Relaxed structures from a DFT study of these cases:
- a Si dangling bond (backed by three C) with P in place of the Si near the interface of SiO2 on the polar faces of 4H-SiC (model 3)
- a Si dangling bond (backed by three C) near the interface of SiO2 on the polar faces of 4H-SiC (model 3)

They can include metastable forms and reference structures, such as a clean host or a free molecule. Learned potentials proposed many of the starting structures, and made any amorphous part.

A periodic cell (C91H7O62PSi118), relaxed in HSE06:
279
Lattice="11.0972 0 0 -0.4268 11.089 0 -0.2774 0.1456 26.3739" pbc="T T T"
C 4.114 4.495 0.611
C 3.27 7.484 0.593
C 8.028 0.789 0.679
C 5.024 1.526 0.708
C 10.125 3.014 0.738
C 7.129 3.765 0.684
C 5.504 9.646 0.686
C 0.034 0.055 0.755
C 1.952 2.183 0.754
C 1.149 5.221 0.752
C 9.292 5.969 0.797
C 6.307 6.71 0.768
C 0.33 8.173 0.798
C 8.508 8.98 0.82
C 2.407 10.412 0.837
Si 3.709 2.751 1.244
Si 9.768 1.265 1.283
Si 6.733 2.028 1.316
Si 0.722 3.498 1.345
Si 8.843 4.244 1.327
Si 5.842 4.982 1.309
Si 2.861 5.74 1.271
Si 5.006 7.941 1.307
Si 4.183 10.885 1.289
Si -0.109 6.457 1.374
Si 8.024 7.205 1.353
Si 2.026 8.659 1.378
Si 10.226 9.447 1.413
Si 7.172 10.183 1.373
Si 1.622 0.544 1.628
C 9.726 1.276 3.204
C 6.724 2.021 3.203
C 3.719 2.761 3.169
C 0.744 3.498 3.235
C 8.851 4.237 3.219
C 5.854 4.98 3.198
C 2.881 5.73 3.181
C 8.013 7.216 3.236
C 5.005 7.941 3.202
C 7.163 10.162 3.243
C 4.165 10.887 3.202
C -0.101 6.459 3.256
C 2.037 8.666 3.264
C 10.174 9.426 3.288
C 1.611 0.543 3.417
Si 6.298 0.297 3.849
Si 8.436 2.509 3.839
Si 5.433 3.255 3.821
Si 2.456 4.001 3.831
Si 7.572 5.474 3.839
Si 4.58 6.215 3.833
Si 3.342 1.048 3.889
Si 0.308 1.793 3.91
Si 10.562 4.736 3.862
Si 1.608 6.944 3.872
Si 9.723 7.696 3.881
Si 6.72 8.432 3.85
Si 3.74 9.169 3.863
Si 0.765 9.885 3.948
Si 8.877 10.652 3.875
C 6.3 0.293 5.741
C 8.435 2.51 5.735
C 5.441 3.255 5.72
C 2.461 4 5.733
C 7.576 5.474 5.733
C 4.585 6.216 5.729
C 6.72 8.427 5.742
C 3.329 1.045 5.773
C 0.319 1.787 5.787
C 10.571 4.738 5.755
C 1.611 6.95 5.763
C 9.719 7.694 5.769
C 3.739 9.173 5.757
C 0.761 9.9 5.819
C 8.868 10.646 5.765
Si 6.722 2.021 6.349
Si 5.864 4.983 6.348
Si 1.61 0.552 6.404
Si 9.712 1.283 6.383
Si 3.74 2.773 6.369
Si 0.757 3.514 6.385
Si 8.863 4.242 6.355
Si 2.887 5.72 6.375
Si -0.096 6.464 6.386
Si 8.007 7.199 6.365
Si 5.013 7.935 6.37
Si 2.041 8.668 6.41
Si 10.143 9.414 6.411
Si 7.155 10.147 6.369
Si 4.171 10.893 6.383
C 6.721 2.017 8.23
C 3.733 2.772 8.25
C 8.872 4.246 8.235
C 5.863 4.984 8.233
C 8.014 7.201 8.246
C 1.606 0.553 8.297
C 9.716 1.278 8.256
C 0.762 3.513 8.273
C 2.884 5.723 8.265
C -0.089 6.474 8.274
C 5.01 7.932 8.258
C 2.037 8.674 8.297
C 10.146 9.418 8.299
C 7.157 10.139 8.255
C 4.163 10.89 8.263
Si 7.156 3.752 8.831
Si 10.989 0.056 8.928
Si 8.009 0.78 8.858
Si 5.003 1.536 8.869
Si 2.041 2.282 8.918
Si 10.147 3.001 8.871
Si 4.153 4.489 8.887
Si 1.181 5.239 8.91
Si 9.3 5.978 8.873
Si 6.31 6.711 8.864
Si 3.308 7.438 8.921
Si 0.331 8.195 8.94
Si 8.444 8.914 8.914
Si 5.445 9.656 8.882
Si 2.458 10.401 8.915
C 8.003 0.767 10.728
C 10.148 2.99 10.749
C 7.162 3.754 10.693
C 6.322 6.716 10.739
C 10.982 0.061 10.835
C 4.993 1.535 10.751
C 2.044 2.289 10.825
C 4.145 4.491 10.78
C 1.174 5.245 10.808
C 9.32 5.981 10.755
C 3.3 7.434 10.829
C 8.456 8.904 10.823
C 5.443 9.649 10.765
C 2.455 10.407 10.809
C 0.339 8.211 10.857
Si 6.722 2.02 11.273
Si 8.881 4.246 11.3
Si 5.877 4.988 11.298
Si 1.603 0.558 11.433
Si 9.667 1.289 11.419
Si 0.737 3.519 11.405
Si 8.034 7.16 11.425
Si 5.027 7.917 11.383
Si 7.156 10.136 11.379
Si 4.172 10.892 11.386
Si 3.761 2.78 11.465
Si 2.869 5.704 11.471
Si -0.093 6.485 11.454
Si 2.05 8.698 11.488
Si 10.148 9.428 11.506
C 6.717 2 13.081
C 8.909 4.256 13.121
C 5.862 5 13.114
C 1.598 0.59 13.316
C 9.614 1.294 13.343
C 0.706 3.534 13.284
C 8.075 7.124 13.349
C 5.041 7.881 13.256
C 7.143 10.11 13.253
C 4.193 10.887 13.27
C 3.795 2.788 13.443
C 2.854 5.685 13.429
C -0.095 6.524 13.37
C 2.086 8.727 13.424
C 10.147 9.419 13.458
Si 6.328 0.336 13.764
Si 0.236 1.805 13.832
Si 8.284 2.655 13.845
Si 6.757 8.352 13.835
Si 3.359 1.026 13.912
Si 5.655 3.309 13.875
Si 10.507 4.776 13.883
Si 7.547 5.27 13.874
Si 4.63 6.145 13.855
Si 2.386 3.921 14.032
Si 1.64 7.009 14.035
Si 3.866 9.163 13.956
Si 8.78 10.651 13.99
P 9.717 7.68 14.135
Si 0.804 9.989 14.065
C 7.168 3.733 15.089
O 6.46 0.558 15.378
O 0.084 1.882 15.442
O 3.417 0.844 15.533
O 10.207 4.843 15.511
O 4.848 5.935 15.464
O 6.718 8.243 15.456
O 4.243 9.139 15.584
O 8.463 10.674 15.621
O 2.046 3.642 15.662
O 1.768 7.208 15.669
O 1.008 10.252 15.706
H 7.17 3.725 16.173
Si 7.118 11.096 16.441
Si 1.006 2.661 16.507
Si 5.564 8.735 16.477
Si 2.389 0.177 16.587
Si 10.511 4.9 17.096
Si 4.708 6.044 17.06
Si 1.86 6.77 17.225
O 1.695 1.459 17.32
O 6.309 9.942 17.261
O 7.917 1.187 17.457
O 0 3.445 17.498
O 0.59 5.882 17.497
O 3.175 5.889 17.48
O 5.224 7.524 17.489
O 5.499 4.851 17.783
O 2.708 10.546 17.809
O 9.328 5.502 18.027
O 1.827 7.859 18.418
Si 7.609 1.658 18.948
O 7.039 3.168 18.984
Si 5.733 4.095 19.189
Si 9.627 6.282 19.444
O 10.516 7.654 19.432
Si 2.582 10.539 19.423
O 4.478 3.173 19.625
O 6.535 0.68 19.677
Si 0.916 8.224 19.72
O 9 1.593 19.773
O 1.163 9.834 19.839
O 3.835 9.626 19.913
O 8.178 6.703 19.998
O 3.066 0.945 20.059
O 6.004 5.214 20.317
O 10.404 5.187 20.367
O 5.871 7.863 20.508
Si 3.853 2.184 20.756
Si 6.778 6.555 20.774
Si 4.778 8.938 21.031
O 1.368 7.63 21.169
Si 6.284 0.601 21.287
Si 9.06 1.676 21.379
O 5.031 1.54 21.662
O 2.936 3.06 21.75
O 5.591 10.16 21.736
O 9.442 3.167 21.811
Si 10.36 4.487 21.819
O 10.118 0.639 22.007
O 7.606 1.239 21.968
O 3.815 8.143 22.044
O 2.801 5.708 22.095
Si 2.476 7.284 22.299
O 0.706 4.148 22.428
O 7.117 6.375 22.351
Si 2.304 4.261 22.619
O 9.636 5.524 22.8
O 8.761 9.626 23.278
Si 8.247 5.986 23.427
Si 9.501 11.055 23.455
O 2.03 7.6 23.861
O -0.128 11.044 24.126
O 2.706 4.192 24.203
O 8.66 7.268 24.297
Si 8.068 8.734 24.434
O 9.017 0.818 24.471
O 7.738 4.92 24.498
O 6.462 8.63 24.537
O 5.266 4.112 24.625
O 7.148 2.432 24.676
O 3.97 9.104 24.698
O 5.951 11.108 24.685
O 4.078 6.398 24.771
Si 3.909 4.816 25.115
Si 3.174 7.727 25.057
Si 7.587 0.992 25.201
Si 6.748 3.875 25.205
Si 5.388 9.675 25.206
Si 0.82 0.401 25.577
O 1.362 1.97 25.728
O 8.552 9.409 25.81
O 1.741 10.559 25.805
H 4.754 1.654 25.984
H 9.883 3.182 26.014
H 0.818 5.358 26.029
H 6.049 6.857 26.048
H 9.044 6.133 26.082
H 0.051 8.33 26.076
